Relaxed structures: amorphous Si50Ti22Ge18K10 oxide

A learned potential made each cell by melting and quenching, and DFT then relaxed it at 0 K.

A cell of the glass, with its volume free (Ge6K4O66Si18Ti8), relaxed in r2SCAN+rVV10:
102
Lattice="11.4605 0 0 0 11.4605 0 0 0 11.4605" pbc="T T T"
Ti 3.523 5.417 0.129
O 4.928 6.531 0.215
O 6.163 8.902 0.223
Si 6.352 7.294 0.35
O 10.689 3.866 0.381
O 11.003 1.264 0.641
O 8.102 4.634 0.576
O 3.596 3.683 0.696
Ge 9.742 5.333 0.709
Si 4.949 9.847 0.754
O 2.485 6.494 1.146
Si 11.203 2.712 1.371
K 11.245 8.234 1.433
O 3.823 8.909 1.455
O 2.876 1.203 1.775
Si 2.824 2.859 1.847
O 1.24 3.144 1.78
O 6.994 6.972 1.803
O 5.587 10.915 1.823
K 8.686 0.079 1.998
Si 3.316 7.503 2.129
O 9.943 5.798 2.392
O 5.738 2.023 2.674
O 10.36 2.66 2.758
O 4.52 6.802 2.934
Si 5.564 0.465 3.104
O 2.113 7.905 3.143
O 3.446 3.283 3.275
O 1.9 10.386 3.256
Ge 2.636 0.489 3.356
Ti 6.286 6.648 3.459
O 6.201 4.778 3.678
Ti 5.205 3.326 3.921
O 9.126 9.691 3.866
O 4.226 0.292 4.017
Si 9.641 5.92 3.956
O 6.787 0.159 4.145
O 6.395 8.496 4.103
O 8.421 2.092 4.25
Si 2.266 9.12 4.2
Si 9.805 2.892 4.256
O 8.284 6.78 4.268
O 1.53 1.161 4.495
O 10.92 6.733 4.524
O 9.583 4.444 4.63
Ti 8.207 8.705 4.871
O 3.695 9.13 4.935
O 1.426 3.71 5.096
Si 7.267 1.386 5.157
O 10.802 2.171 5.335
O 6.013 2.412 5.341
O 2.143 6.265 5.326
O 1.071 8.894 5.284
Si 0.955 2.236 5.54
O 4.034 4.344 5.566
O 5.532 6.692 5.568
Ge 0.702 7.204 5.62
Ti 5.26 8.509 5.676
Si 2.459 4.744 5.788
K 10.642 10.85 5.902
O 6.913 9.604 6.208
O 9.397 8.418 6.314
O 7.975 0.894 6.512
Ti 5.36 5.214 6.678
O 1.345 1.733 7.025
O 7.092 4.871 7.163
O 2.037 4.634 7.348
O 0.163 7.227 7.272
O 9.255 3.317 7.443
Si 10.034 7.584 7.531
O 5.09 8.629 7.54
O 9.402 6.089 7.592
Si 8.537 4.736 7.839
Ge 6.394 9.746 7.911
O 4.345 5.76 7.95
Ti 8.61 1.698 8.12
O 4.666 3.328 8.278
O 5.664 11.247 8.415
O 9.507 11.285 8.387
Si 1.797 1.525 8.598
Ge 3.201 4.34 8.629
O 3.002 0.432 8.692
O 7.021 2.265 8.696
O 10.028 8.58 8.814
O 7.629 9.469 9.107
Si 9.196 9.92 9.249
O 2.2 2.93 9.272
O 0.546 0.862 9.377
Si 5.719 2.853 9.434
K 0.033 4.94 9.41
O 8.473 4.667 9.453
Ge 4.461 0.213 9.609
O 9.381 1.903 9.863
O 2.759 5.374 9.988
O 5.041 1.693 10.343
Ti 10.51 0.676 10.378
O 6.065 4.142 10.374
Si 7.431 5.01 10.619
O 7.183 6.627 10.593
O 9.688 10.431 10.735
O 4.26 10.565 10.938
O 10.302 6.567 11.176

A cell of the glass, with its volume free (Ge6K4O66Si18Ti8), relaxed in r2SCAN+rVV10:
102
Lattice="11.4381 0 0 0 11.4381 0 0 0 11.4381" pbc="T T T"
O 10.578 9.875 0.034
O 9.834 7.364 0.113
O 3.586 2.998 0.285
O 0.444 4.284 0.382
O 8.673 5.03 0.394
O 0.968 7.876 0.431
O 7.962 9.497 0.368
O 1.773 0.211 0.461
O 5.124 5.257 0.482
O 6.221 0.814 0.864
O 3.752 7.854 0.897
Ge 6.55 8.584 0.867
O 9.087 0.335 1.025
Si 9.305 10.14 1.001
O 2.761 5.7 1.185
Si 5.013 11.192 1.154
O 7.88 2.867 1.362
Ti 3.929 4.364 1.471
Ge 7.7 1.183 1.693
O 5.622 9.784 1.701
Si 8.675 4.223 1.791
O 6.998 7.222 1.792
Ti 2.215 7.571 1.809
Si 0.231 4.432 1.969
Ti 2.176 11.191 2.203
O 3.942 0.242 2.262
O 10.164 3.83 2.267
O 0.366 5.97 2.442
O 2.104 9.465 2.461
O 9.711 9.589 2.454
O 1.3 3.449 2.744
O 7.834 5.027 2.914
O 4.441 3.934 3.215
Si 7.579 6.612 3.154
O 1.243 0.821 3.376
O 7.604 0.815 3.365
O 2.369 6.973 3.533
O 8.998 7.279 3.492
Si 9.905 8.589 3.712
Si 1.346 2.334 3.946
O 11.399 8.106 4.045
Ge 0.737 6.501 4.193
O 6.497 6.938 4.302
O 5.313 1.723 4.428
Si 4.332 3.051 4.557
Si 6.882 1.415 4.684
O 2.787 2.484 4.711
O 11.011 5.229 4.771
O 0.078 2.599 4.932
O 9.37 9.435 4.997
O 7.667 2.729 5.211
K 3.02 8.767 5.246
O 7.038 0.217 5.758
Si 11.109 3.954 5.759
O 1.528 6.608 5.854
Si 6.472 7.353 5.863
O 4.759 3.698 5.971
O 5.844 8.895 6.042
O 8.004 7.421 6.402
O 9.766 3.782 6.649
O 5.541 6.342 6.645
Ti 9.182 8.76 6.637
O 0.953 4.165 6.741
Ge 8.126 3.218 6.842
Si 1.751 5.538 7.034
O 10.698 7.9 7.051
K 3.95 1.225 7.275
Ge 7.705 0.158 7.371
Ti 5.025 4.777 7.506
O 3.251 5.312 7.461
O 8.802 10.272 7.612
O 6.961 4.162 7.666
Ge 5.678 9.463 7.713
O 1.682 8.658 7.783
O 8.293 1.719 7.866
O 3.969 9.69 7.906
Si 0.394 7.754 8.166
O 6.217 11.075 8.183
O 0.946 6.212 8.353
O 6.624 8.312 8.579
O 4.46 3.372 8.84
Si 2.84 9.002 8.887
O 5.407 5.906 9.301
O 1.168 3.339 9.434
O 11.23 8.277 9.547
Si 6.487 7.05 9.589
O 2.822 1.298 9.689
O 3.354 7.737 9.677
O 7.986 6.512 9.834
O 2.211 10.183 9.788
O 10.403 5.401 9.853
Ti 3.087 3.198 9.963
Ti 0.8 4.901 10.103
O 2.68 5.158 10.239
K 6.64 3.59 10.361
Si 2.781 0.002 10.629
Si 9.26 6.076 10.74
K 11.137 1.585 10.888
O 5.845 7.782 10.924
Ti 3.933 6.513 11.052
Si 11.075 8.345 11.147
O 4.268 11.017 11.164

A cell of the glass, with its volume free (Ge7K2O65Si17Ti8), relaxed in r2SCAN+rVV10:
99
Lattice="11.6915 0 0 0 11.6915 0 0 0 11.6915" pbc="T T T"
O 6.928 0.918 0.148
O 1.355 1.104 0.27
O 2.697 3.57 0.302
Si 0.415 11.479 0.324
Ti 8.794 0.579 0.375
Ge 2.897 1.853 0.552
Ge 1.932 9.014 0.574
O 10.613 0.079 0.807
Si 1.258 4.152 0.764
O 1.416 5.71 1.195
O 1.034 10.327 1.329
O 10.273 8.031 1.552
O 2.721 7.967 1.74
O 8.327 0.5 2.214
O 3.332 1.377 2.163
O 0.962 3.331 2.153
O 9.998 4.361 2.159
K 6.214 10.02 2.183
O 8.1 6.368 2.264
Si 2.087 6.605 2.385
O 7.531 3.09 2.576
Si 9.094 7.639 2.675
Ti 8.379 4.676 2.889
O 5.826 1.197 2.959
O 8.34 8.957 3.031
Si 7.424 1.547 3.061
Ge 11.246 3.619 3.104
Si 4.397 1.913 3.241
O 3.218 5.793 3.194
K 10.464 10.501 3.161
O 4.512 3.526 3.268
O 0.931 7.069 3.422
O 10.692 2.081 3.705
O 10.037 6.984 3.89
Si 3.999 4.766 4.18
O 11.6 4.795 4.364
Si 11.47 6.44 4.367
O 7.865 1.294 4.632
O 3.817 1.445 4.677
O 8.512 4.586 4.697
O 5.299 5.531 4.8
O 5.878 8.51 4.883
O 5.324 11.076 5.119
Ge 11.002 1.71 5.395
O 3.06 4.239 5.402
O 10.359 0.103 5.611
O 0.971 2.146 5.61
O 7.737 10.272 5.741
Si 4.511 0.588 5.845
Ti 5.751 6.964 5.832
Si 6.175 9.853 5.759
Ti 8.517 0.195 5.92
O 0.062 6.823 5.923
O 9.935 2.678 6.384
Ti 8.808 4.067 6.392
Ti 1.92 3.374 6.537
O 5.477 1.568 6.681
O 3.35 11.644 6.766
O 7.18 7.111 6.972
O 4.415 7.349 6.992
O 9.86 5.38 7.112
O 7.28 3.472 7.198
O 0.777 4.587 7.207
Si 11.442 5.859 7.191
O 5.615 9.651 7.267
O 7.895 0.897 7.445
Si 6.71 2.011 7.647
O 0.895 0.078 7.75
O 2.554 2.221 7.832
Si 2.433 0.592 7.939
Si 4.822 8.487 8.103
Si 7.406 7.639 8.531
O 11.393 6.562 8.641
O 10.105 10.743 8.578
O 8.132 9.091 8.685
O 3.592 9.135 8.901
O 5.893 7.819 9.127
Ge 11.477 11.68 9.094
O 6.238 1.963 9.173
O 8.228 6.51 9.308
O 2.922 11.658 9.354
O 11.261 1.677 9.481
O 9.824 4.019 9.451
Ti 9.9 5.823 9.492
Si 9.178 9.891 9.644
Si 3.727 10.376 9.954
O 5.275 10.817 10.145
O 9.997 8.742 10.425
Ge 10.589 2.897 10.535
O 0.42 10.847 10.504
Ti 5.753 0.869 10.555
O 8.609 10.949 10.73
O 4.207 1.461 11.219
O 10.354 6.15 11.198
O 0.147 3.824 11.341
O 0.823 8.032 11.361
O 3.184 9.854 11.393
O 9.341 2.23 11.542
Ge 10.8 7.776 11.619

A cell of the glass, with its volume free (Ge6K4O64Si18Ti7), relaxed in r2SCAN+rVV10:
99
Lattice="11.5 0 0 0 11.5 0 0 0 11.5" pbc="T T T"
Si 5.694 0.288 0.116
O 7.939 7.534 0.309
Ge 9.56 6.853 0.381
O 9.044 10.515 0.398
Si 10.469 9.69 0.467
O 4.933 10.412 0.519
O 2.032 3.946 0.634
Si 3.899 7.657 0.669
Si 9.636 3.938 0.825
O 5.481 7.311 0.775
Si 1.749 5.525 0.967
O 3.155 6.282 0.971
Ti 1.344 0.179 1.056
O 10.314 8.228 1.152
O 6.464 0.834 1.445
O 9.761 5.463 1.401
O 0.03 10.462 1.374
O 3.495 8.705 1.838
Si 4.058 10.216 1.892
O 2.845 11.281 1.996
O 0.461 1.479 2.082
O 9.462 2.923 2.091
O 1.063 5.596 2.422
Ge 6.212 0.312 3.115
Ge 10.704 2.127 3.069
K 7.844 8.445 3.142
O 5.135 10.407 3.101
O 7.752 11.186 3.702
O 8.804 6.048 3.945
O 5.599 1.664 3.964
O 11.491 3.307 4.087
Ti 0.984 4.834 4.063
O 9.945 1.071 4.238
K 7.389 3.86 4.221
O 2.65 4.293 4.629
Si 8.586 0.431 4.932
O 0.043 5.928 5.088
Ti 9.707 6.192 5.34
O 7.643 1.469 5.69
O 9.415 8.051 5.684
O 0.12 9.642 5.768
Ti 5.513 1.675 5.863
O 5.038 3.565 5.857
O 9.163 10.691 5.854
Si 3.579 4.239 5.963
O 3.768 1.315 6.055
K 1.168 1.471 6.057
Si 10.073 9.402 6.247
O 5.593 11.16 6.242
O 9.084 4.678 6.328
O 2.818 10.457 6.276
O 3.808 5.787 6.448
O 2.036 7.728 6.666
Ge 1.58 9.403 6.725
O 2.524 3.622 7.116
Ti 4.163 11.367 7.254
Si 3.058 6.773 7.472
Si 9.469 4.185 7.816
O 10.076 9.278 7.884
K 7.216 10.011 7.895
O 5.448 1.456 7.956
O 9.773 2.57 7.994
O 10.813 4.996 8.225
O 4.182 7.586 8.258
O 1.087 9.987 8.372
O 2.218 5.8 8.533
Si 2.484 4.173 8.643
O 2.949 1.018 8.665
O 0.123 0.948 8.795
O 8.254 4.532 8.815
O 4.524 10.1 8.762
O 9.067 0.039 8.884
O 0.354 7.623 8.863
Si 11.301 9.122 8.937
Si 10.071 1.357 9.011
Ti 4.853 2.243 9.431
O 3.827 3.786 9.395
Si 4.57 8.648 9.425
Ge 1.642 0.468 9.626
O 1.196 3.771 9.579
Ti 0.071 6.002 9.555
O 6.387 3.073 9.947
O 6.116 8.247 9.904
Si 7.381 4.3 10.145
O 9.917 6.434 10.241
O 10.844 9.566 10.396
O 6.864 0.007 10.502
O 6.59 5.682 10.46
Ge 8.584 0.129 10.626
O 9.638 1.574 10.628
O 3.604 8.267 10.691
O 1.751 10.806 10.914
O 4.607 1.274 10.981
O 1.353 1.652 11.086
Si 1.01 3.229 11.125
Si 6.55 7.171 11.064
O 0.843 6.095 11.257
O 8.32 3.929 11.416
O 10.987 3.614 11.482

A cell of the glass, with its volume free (Ge6K4O64Si17Ti8), relaxed in r2SCAN+rVV10:
99
Lattice="11.2422 0 0 0 11.2422 0 0 0 11.2422" pbc="T T T"
O 10.4 4.536 0.055
O 0.662 6.659 0.749
Ti 2.253 2.564 0.789
O 6.534 6.824 0.849
O 2.135 8.869 0.794
Si 7.532 2.312 0.93
Si 8.011 10.748 1.006
Si 0.22 5.138 1.1
O 4.781 8.896 1.071
O 6.41 3.379 1.294
O 7.059 0.796 1.415
O 1.482 4.202 1.351
O 7.342 9.353 1.471
Si 6.188 8.228 1.605
Ti 4.724 4.209 1.674
O 9.462 11.03 1.651
O 1.279 1.334 1.801
O 8.924 2.549 1.832
Si 3.365 9.197 1.839
O 3.815 5.83 2.117
O 3.672 2.951 2.216
O 3.227 10.718 2.347
O 10.626 5.197 2.514
Ge 9.588 3.849 2.905
Ti 9.962 0.965 3.051
O 3.258 8.174 3.113
O 5.945 7.799 3.153
Ti 1.849 0.36 3.304
O 8.154 4.66 3.36
Ge 4.607 6.66 3.431
O 5.585 5.042 3.557
O 0.068 11.108 3.709
K 5.578 1.026 3.835
O 10.479 2.677 3.807
K 1.711 4.396 3.972
O 8.934 0.332 4.288
Si 6.955 4.844 4.388
O 2.192 1.631 4.516
O 2.161 9.991 4.618
O 10.25 8.554 4.932
O 1.079 6.983 4.995
Ti 2.588 8.034 4.981
O 3.945 6.808 5.066
O 7.276 6.147 5.308
Ti 10.153 10.334 5.268
O 6.853 3.568 5.401
Si 10.926 7.332 5.771
O 9.875 6.081 5.878
O 4.417 1.971 6.055
O 2.691 3.858 6.242
Si 1.915 10.279 6.24
Ge 2.558 1.972 6.254
O 0.323 10.539 6.419
Si 8.37 6.123 6.508
O 8.82 10.266 6.474
O 6.352 0.169 6.56
O 2.548 8.815 6.68
O 2.822 0.219 6.782
Si 6.661 3.892 7.01
O 5.311 4.79 7.195
O 1.092 2.15 7.295
O 0.085 7.754 7.285
Ge 5.287 1.329 7.44
O 7.995 4.793 7.408
O 8.193 7.43 7.401
Si 7.643 10.871 7.366
Ge 3.714 4.179 7.594
O 6.49 2.569 7.881
O 8.229 0.771 8.33
O 7.159 9.618 8.295
O 3.796 2.606 8.468
Si 8.159 8.413 8.683
K 4.491 8.855 8.666
O 4.751 0.328 8.826
O 10.274 3.351 8.815
O 3.11 5.306 8.77
Si 10.891 7.701 8.833
Ti 0.472 2.021 9.013
O 10.301 6.237 9.146
O 9.695 8.799 9.065
O 1.782 0.481 9.312
Ge 3.344 1.194 9.553
Ti 9.549 4.667 9.712
Si 8.755 0.908 9.836
O 10.356 0.948 9.806
O 5.371 6.2 9.829
O 0.874 8.123 9.834
O 7.449 7.727 9.934
Si 3.889 5.618 10.164
O 7.786 5.117 10.32
O 1.423 2.807 10.363
Si 6.829 6.37 10.543
O 8.071 2.185 10.632
O 8.23 10.81 10.642
O 3.044 6.876 10.721
O 3.602 1.506 11.234
O 4.028 4.37 11.171
Si 1.676 7.574 11.151
K 0.289 10.543 11.229

A cell of the glass, with its volume free (Ge7K4O64Si17Ti7), relaxed in r2SCAN+rVV10:
99
Lattice="11.5668 0 0 0 11.5668 0 0 0 11.5668" pbc="T T T"
Ge 7.91 4.382 0.147
O 9.593 5.119 0.133
O 11.134 7.515 0.098
O 0.366 11.266 0.056
O 6.82 2.935 0.399
O 1.687 9.047 0.528
K 5.543 11.01 0.951
O 2.222 5.363 1.095
O 6.869 8.077 1.081
Si 1.024 10.349 1.235
O 4.491 1.899 1.422
Ti 3.189 3.357 1.356
Si 5.732 2.943 1.601
O 4.8 4.298 1.687
O 8.046 4.603 1.985
K 4.584 6.832 2.041
O 2.25 11.106 2.029
O 9.222 8.137 2.287
O 11.492 9.885 2.323
Si 7.628 8.54 2.468
Ti 1.329 5.19 2.676
O 7.212 10.022 2.741
O 2.112 3.487 2.807
O 0.542 7.167 2.9
O 6.57 2.66 3.008
Ti 10.709 8.511 3.218
Si 7.799 3.719 3.276
O 11.304 4.403 3.386
O 2.871 8.998 3.492
Si 2.66 10.607 3.528
O 7.053 7.399 3.553
O 9.101 2.826 3.708
O 2.504 5.972 3.925
O 11.444 1.764 4.083
O 3.985 11.432 4.062
Si 10.624 3.19 4.177
K 7.58 0.37 4.299
Ti 1.87 7.641 4.272
O 7.369 4.682 4.522
O 9.767 9.57 4.497
O 1.435 10.938 4.559
Ge 7.811 6.35 4.721
O 9.566 6.495 4.822
O 0.184 8.117 5.061
Ge 0.897 0.907 5.188
O 2.417 1.751 5.547
Ge 3.823 0.669 5.624
O 10.561 3.539 5.768
O 7.521 9.479 5.825
O 5.054 8.409 6.032
Si 9.147 9.595 5.973
O 5.165 1.691 6.118
K 2.284 4.411 6.082
Ti 10.699 7.131 6.115
O 2.49 7.76 6.052
O 7.192 6.872 6.269
Si 6.597 8.355 6.536
O 0.21 0.609 6.749
O 9.403 11 6.704
O 3.633 11.003 6.849
Si 3.815 7.802 6.913
O 9.709 8.395 6.934
O 0.165 5.916 7.012
Si 9.875 3.331 7.218
O 8.535 4.219 7.367
O 4.211 6.291 7.367
Si 10.368 0.418 7.529
O 9.523 1.788 7.511
Si 5.149 2.354 7.637
O 4.354 3.775 7.619
O 6.62 8.704 8.125
O 6.641 2.614 8.158
O 10.948 3.777 8.323
O 3.756 8.665 8.327
Si 4.767 5.171 8.387
Si 0.038 5.241 8.505
O 6.374 5.21 8.5
O 4.32 1.365 8.61
Si 7.446 3.989 8.571
Ti 3.643 11.274 8.662
O 10.697 11.48 9.029
O 1.481 4.884 9.104
Ge 5.285 8.872 9.224
O 10.652 6.277 9.285
O 1.997 11.411 9.327
O 0.498 9.078 9.755
O 4.934 10.486 9.782
O 4.124 5.288 9.852
Ge 0.47 10.817 9.921
O 8.18 3.875 9.971
O 5.649 7.792 10.501
Ti 2.482 5.147 10.614
O 1.982 6.965 10.573
O 8.436 7.525 10.555
Ge 9.903 6.58 10.844
Si 0.946 8.085 10.996
O 2.577 3.378 11.228
Si 6.994 7.25 11.267
O 6.734 5.692 11.487
